Relaxed structures from a DFT study of these cases:
- (2,4-dimethylpentadienyl)(ethylcyclopentadienyl)ruthenium adsorbed on a full inhibitor layer of butanal (bound by butanal → C4H8O*; 0.9 per nm²) on amorphous Si3N4 with 4.3 NH2 and 4.3 NH per nm²
- the reaction N-H* + Ru(EtCp)(dmpd) → N-Ru(EtCp)* + Hdmpd (Ru(EtCp)(dmpd) = (2,4-dimethylpentadienyl)(ethylcyclopentadienyl)ruthenium) at a full inhibitor layer of butanal (bound by butanal → C4H8O*; 0.9 per nm²) on amorphous Si3N4 with 4.3 NH2 and 4.3 NH per nm²
- the reaction N-H* + Ru(EtCp)(dmpd) → N-Ru(dmpd)* + EtCpH (Ru(EtCp)(dmpd) = (2,4-dimethylpentadienyl)(ethylcyclopentadienyl)ruthenium) at a full inhibitor layer of butanal (bound by butanal → C4H8O*; 0.9 per nm²) on amorphous Si3N4 with 4.3 NH2 and 4.3 NH per nm²
- the reaction N-[C4H8O]* + Ru(EtCp)(dmpd) → N-Ru(EtCp)* + [C4H8O]dmpd* (Ru(EtCp)(dmpd) = (2,4-dimethylpentadienyl)(ethylcyclopentadienyl)ruthenium) at a full inhibitor layer of butanal (bound by butanal → C4H8O*; 0.9 per nm²) on amorphous Si3N4 with 4.3 NH2 and 4.3 NH per nm²

They can include metastable forms and reference structures, such as a clean host or a free molecule. Learned potentials proposed many of the starting structures, and made any amorphous part.

A slab (C11H44N46ORuSi31), relaxed in r2SCAN+rVV10 with the first 39 atoms held:
134
Lattice="10.7284 0 0 0.5929 10.8538 0 0 0 27.5" pbc="T T F"
H 2.188 4.547 6
H 5.754 2.33 6.18
H 10.494 4.261 6.169
H 3.997 7.335 6.398
H 6.981 8.052 6.417
H 3.483 2.948 6.589
H 6.258 10.457 6.727
H 5.228 4.859 6.786
Si 1.007 4.577 6.898
H 1.956 8.568 7.009
H 10.335 1.802 7.178
N 3.734 6.919 7.282
Si 5.192 1.868 7.478
N 3.711 2.662 7.536
N 8.811 6.255 7.483
H 2.967 10.382 7.474
N 5.474 0.144 7.553
H 8.732 0.884 7.605
H 11.187 8.916 7.608
N 0.959 6.191 7.706
Si 7.428 7.49 7.714
N 8.138 0.096 7.828
Si 4.791 5.75 7.882
Si 2.231 7.385 7.867
N 10.335 8.554 8.019
N 1.193 3.546 8.275
Si 10.277 6.88 8.401
N 3.258 10.443 8.433
Si 10.619 2.415 8.501
N 6.178 6.616 8.522
Si 6.697 0.455 8.707
N 6.376 2.136 8.839
Si 2.889 3.427 8.774
Si 9.291 9.658 8.783
Si 8.696 4.95 8.914
N 7.897 8.588 8.904
N 9.094 3.269 8.985
N 3.942 4.813 9.137
N 2.371 7.853 9.543
Si 2.23 0.798 9.615
N 0.515 1.096 9.572
Si 3.477 9.263 9.62
Si 7.504 3.03 9.828
N 9.792 5.972 9.776
N 7.267 4.736 9.879
N 3.049 2.265 10.012
N 4.98 8.666 10.003
Si 6.646 8.915 10.033
Si 6.409 6.186 10.204
N 7.128 10.531 10.331
N 9.713 10.42 10.361
Si 3.895 5.115 10.823
N 3.354 10.543 10.816
Si 10.544 0.235 11.008
Si 1.955 7.099 11.119
N 7.009 7.572 11.076
N 4.992 6.3 11.226
N 2.284 5.383 11.298
N 7.826 2.472 11.438
Si 10.024 5.766 11.429
Si 8.422 10.327 11.513
Si 3.639 2.486 11.639
N 4.621 3.825 11.595
Si 4.719 7.955 11.607
N 11.085 7.099 11.716
N 10.527 4.157 11.795
N 0.86 9.711 12.094
N 4.793 1.31 12.164
N 10.533 1.433 12.236
N 3.04 8.015 12.153
Si 4.453 10.744 12.183
Si 9.472 2.803 12.259
Si 1.43 4.298 12.418
N 8.839 8.856 12.367
Si 6.495 1.814 12.51
H 5.111 4.036 12.461
N 8.7 6.023 12.481
Si 7.84 7.482 12.546
Si 10.486 8.473 12.542
N 2.234 2.771 12.635
N 5.303 9.301 12.554
N 7.413 0.421 12.886
Si 2.297 9.392 12.969
N 2.492 0.073 13.258
Si 1.283 1.445 13.304
H 8.639 5.376 13.258
H 5.606 9.139 13.509
H 7.859 10.705 13.707
N 6.267 2.962 13.761
N 9.127 3.195 13.923
N 1.264 4.923 14.02
N 6.937 7.504 14.028
H 7.107 3.395 14.131
H 0.88 5.855 14.149
O 10.647 8.049 14.145
H 9.924 3.687 14.325
H 6.447 6.645 14.252
H 8.941 2.381 14.5
H 5.567 2.788 14.464
H 2.033 4.763 14.656
N 1.953 9.052 14.692
H 7.51 7.757 14.825
N 0.94 1.189 14.91
H 10.847 9.973 14.907
H 5.355 0.68 15.042
H 2.414 8.203 15.01
C 0.533 8.967 15.044
H 3.807 3.104 15.319
Ru 3.215 10.837 15.444
H 0.541 1.865 15.543
C 4.644 0.414 15.814
H 5.517 9.039 15.993
C 5.002 9.939 16.297
C 3.777 2.836 16.383
C 3.796 1.348 16.516
H 10.065 7.98 16.494
C 11.032 8.491 16.469
H 2.81 3.204 16.743
H 1.059 7.734 16.72
H 5.886 3.188 16.788
H 4.865 4.613 17.029
C 4.91 3.527 17.144
C 3.962 10.042 17.282
H 1.215 10.227 17.336
H 10.196 10.279 17.301
C 3.018 0.561 17.449
C 11.049 9.619 17.494
H 3.521 9.214 17.821
H 2.283 0.949 18.14
H 4.855 3.297 18.21
C 10.995 9.103 18.924
H 1.135 8.477 19.147
H 10.103 8.496 19.097
H 10.984 9.922 19.645

A slab (C18H56N46ORuSi31), relaxed in r2SCAN+rVV10 with the first 39 atoms held:
153
Lattice="10.7284 0 0 0.5929 10.8538 0 0 0 27.5" pbc="T T F"
H 2.188 4.547 6
H 5.754 2.33 6.18
H 10.494 4.261 6.169
H 3.997 7.335 6.398
H 6.981 8.052 6.417
H 3.483 2.948 6.589
H 6.258 10.457 6.727
H 5.228 4.859 6.786
Si 1.007 4.577 6.898
H 1.956 8.568 7.009
H 10.335 1.802 7.178
N 3.734 6.919 7.282
Si 5.192 1.868 7.478
N 3.711 2.662 7.536
N 8.811 6.255 7.483
H 2.967 10.382 7.474
N 5.474 0.144 7.553
H 8.732 0.884 7.605
H 11.187 8.916 7.608
N 0.959 6.191 7.706
Si 7.428 7.49 7.714
N 8.138 0.096 7.828
Si 4.791 5.75 7.882
Si 2.231 7.385 7.867
N 10.335 8.554 8.019
N 1.193 3.546 8.275
Si 10.277 6.88 8.401
N 3.258 10.443 8.433
Si 10.619 2.415 8.501
N 6.178 6.616 8.522
Si 6.697 0.455 8.707
N 6.376 2.136 8.839
Si 2.889 3.427 8.774
Si 9.291 9.658 8.783
Si 8.696 4.95 8.914
N 7.897 8.588 8.904
N 9.094 3.269 8.985
N 3.942 4.813 9.137
N 2.371 7.853 9.543
Si 2.237 0.803 9.615
N 0.527 1.14 9.617
Si 3.453 9.268 9.642
N 9.8 5.99 9.79
Si 7.485 3.029 9.862
N 7.274 4.748 9.893
N 4.969 8.679 9.949
N 3.076 2.269 10.001
Si 6.612 8.944 9.974
Si 6.383 6.187 10.204
N 7.128 10.535 10.304
N 9.732 10.471 10.32
Si 3.898 5.089 10.816
N 3.328 10.559 10.825
Si 10.551 0.245 11.027
Si 2.006 7.104 11.131
N 6.837 7.651 11.137
N 4.972 6.275 11.198
N 2.295 5.368 11.286
Si 10.058 5.772 11.447
Si 8.442 10.261 11.431
N 7.755 2.476 11.499
Si 3.663 2.462 11.618
N 4.652 3.809 11.63
Si 4.84 7.96 11.584
N 10.535 4.127 11.771
N 0.43 7.067 11.827
N 3.129 8.051 12.075
N 8.885 8.751 12.132
N 0.875 9.701 12.068
N 4.755 1.26 12.151
N 10.473 1.414 12.328
Si 9.414 2.837 12.287
Si 4.345 10.737 12.253
Si 1.441 4.29 12.386
H 5.001 4.152 12.516
N 8.715 6.029 12.466
Si 7.842 7.464 12.516
Si 6.459 1.677 12.603
N 2.244 2.749 12.594
Si 10.497 8.486 12.553
N 5.233 9.315 12.661
N 7.303 0.216 12.81
H 6.193 9.606 12.832
Si 2.305 9.328 12.975
H 8.518 5.257 13.107
N 2.377 0.058 13.332
Si 1.288 1.452 13.252
H 8.194 10.772 13.723
N 8.934 3.386 13.838
N 1.423 5.017 13.968
N 6.945 7.392 13.963
H 0.757 5.777 14.058
N 6.251 2.379 14.184
H 5.462 3.017 14.192
H 6.2 8.028 14.197
O 10.348 8.344 14.21
H 8.052 3.092 14.252
H 2.161 7.505 14.401
H 9.674 3.515 14.514
N 1.957 8.499 14.453
H 3.657 3.379 14.637
H 1.223 4.328 14.686
H 4.867 5.992 14.727
H 7.431 7.058 14.781
N 0.833 1.903 14.865
H 8.989 1.139 14.989
C 0.691 8.746 15.073
H 10.754 1.419 15.237
H 0.594 9.831 15.225
H 7.093 9.708 15.316
H 8.887 10.359 15.4
H 1.594 1.783 15.524
C 8.315 0.57 15.62
H 3.378 6.119 15.607
H 5.35 10.116 15.592
C 3.755 3.415 15.728
C 4.448 5.926 15.742
C 6.385 10.301 15.882
Ru 6.343 1.444 15.955
H 2.725 3.596 16.07
C 4.602 4.539 16.246
H 0.604 6.946 16.195
H 4.887 7.986 16.214
C 4.284 2.186 16.424
C 0.525 8.022 16.396
H 3.635 1.328 16.56
C 5.071 6.993 16.626
H 6.153 6.864 16.722
H 9.311 2.782 16.832
H 10.235 8.206 16.755
C 8.169 0.976 16.976
H 1.707 10.563 17.027
H 2.549 8.236 17.076
C 5.414 4.069 17.219
C 6.58 10.572 17.284
C 5.195 2.636 17.41
C 1.543 8.437 17.454
C 9.034 2.043 17.586
H 4.644 6.961 17.632
C 7.137 0.388 17.767
H 6.107 4.659 17.806
H 4.49 10.359 17.756
C 1.429 9.904 17.854
H 9.965 1.61 17.968
H 11.131 10.148 18.143
C 5.46 10.296 18.25
H 1.406 7.807 18.339
H 5.346 2.177 18.377
H 8.532 2.556 18.408
H 5.557 9.27 18.616
H 2.081 10.139 18.698
H 7.074 0.728 18.798
H 4.871 0.106 19.116

A slab (C11H46N46ORuSi31), relaxed in r2SCAN+rVV10 with the first 39 atoms held:
136
Lattice="10.7284 0 0 0.5929 10.8538 0 0 0 27.5" pbc="T T F"
H 2.188 4.547 6
H 5.754 2.33 6.18
H 10.494 4.261 6.169
H 3.997 7.335 6.398
H 6.981 8.052 6.417
H 3.483 2.948 6.589
H 6.258 10.457 6.727
H 5.228 4.859 6.786
Si 1.007 4.577 6.898
H 1.956 8.568 7.009
H 10.335 1.802 7.178
N 3.734 6.919 7.282
Si 5.192 1.868 7.478
N 3.711 2.662 7.536
N 8.811 6.255 7.483
H 2.967 10.382 7.474
N 5.474 0.144 7.553
H 8.732 0.884 7.605
H 11.187 8.916 7.608
N 0.959 6.191 7.706
Si 7.428 7.49 7.714
N 8.138 0.096 7.828
Si 4.791 5.75 7.882
Si 2.231 7.385 7.867
N 10.335 8.554 8.019
N 1.193 3.546 8.275
Si 10.277 6.88 8.401
N 3.258 10.443 8.433
Si 10.619 2.415 8.501
N 6.178 6.616 8.522
Si 6.697 0.455 8.707
N 6.376 2.136 8.839
Si 2.889 3.427 8.774
Si 9.291 9.658 8.783
Si 8.696 4.95 8.914
N 7.897 8.588 8.904
N 9.094 3.269 8.985
N 3.942 4.813 9.137
N 2.371 7.853 9.543
Si 2.229 0.801 9.609
N 0.52 1.131 9.606
Si 3.454 9.266 9.638
Si 7.492 3.032 9.844
N 9.798 5.989 9.792
N 7.272 4.748 9.889
N 3.067 2.267 9.998
N 4.971 8.684 9.951
Si 6.617 8.944 9.983
Si 6.383 6.188 10.205
N 7.134 10.538 10.313
N 9.73 10.454 10.332
Si 3.893 5.091 10.816
N 3.31 10.553 10.82
Si 10.554 0.231 11.025
Si 2 7.107 11.134
N 6.843 7.648 11.141
N 4.968 6.279 11.192
N 2.29 5.372 11.286
N 7.775 2.471 11.468
Si 10.053 5.777 11.452
Si 8.44 10.273 11.457
Si 3.651 2.462 11.617
N 4.64 3.811 11.643
Si 4.832 7.959 11.584
N 10.538 4.139 11.79
N 0.421 7.073 11.824
N 4.753 1.251 12.113
N 3.122 8.053 12.081
N 0.868 9.7 12.094
N 8.87 8.767 12.177
Si 4.343 10.734 12.23
N 10.482 1.413 12.306
Si 9.43 2.829 12.271
Si 1.45 4.297 12.403
Si 6.447 1.716 12.532
N 8.71 6.035 12.477
Si 7.828 7.468 12.537
N 2.242 2.748 12.6
H 4.861 4.143 12.575
Si 10.489 8.482 12.569
N 5.229 9.316 12.652
N 7.296 0.26 12.831
H 6.186 9.603 12.843
Si 2.305 9.33 12.991
H 8.513 5.266 13.118
Si 1.288 1.448 13.247
N 2.387 0.065 13.325
N 8.986 3.359 13.848
H 8.169 10.826 13.755
N 6.243 2.526 14.048
N 1.475 5.008 13.984
N 6.919 7.381 13.983
H 6.123 3.538 14.084
H 0.819 5.765 14.14
H 6.16 8.006 14.205
O 10.363 8.302 14.223
H 8.258 2.867 14.35
H 9.783 3.558 14.44
H 2.2 7.543 14.478
N 1.962 8.532 14.486
H 1.397 4.328 14.73
N 0.784 1.867 14.849
H 7.42 7.086 14.808
H 10.61 1.51 15.129
C 0.681 8.765 15.082
H 5.002 10.613 15.06
H 0.556 9.853 15.193
H 1.461 1.684 15.577
H 6.599 9.911 15.552
C 5.876 10.708 15.702
Ru 6.172 1.716 15.8
H 8.823 1.047 15.867
H 8.389 10.412 15.916
C 7.876 0.611 16.184
H 0.783 7.029 16.298
C 0.519 8.085 16.43
H 2.912 0.52 16.608
H 10.187 8.12 16.699
C 5.005 0.381 17.014
H 2.397 8.787 17.191
H 0.919 10.815 17.158
C 7.389 1.106 17.445
C 3.584 0.563 17.467
C 1.361 8.713 17.535
H 8.895 2.624 17.632
C 6.047 0.868 17.845
H 3.43 1.499 18.01
C 0.85 10.084 17.967
H 3.89 10.593 18.128
C 8.235 2.035 18.273
H 10.528 10.028 18.266
H 1.365 8.045 18.401
H 5.724 1.393 18.74
H 1.419 10.478 18.811
H 7.631 2.719 18.871
H 8.877 1.464 18.951
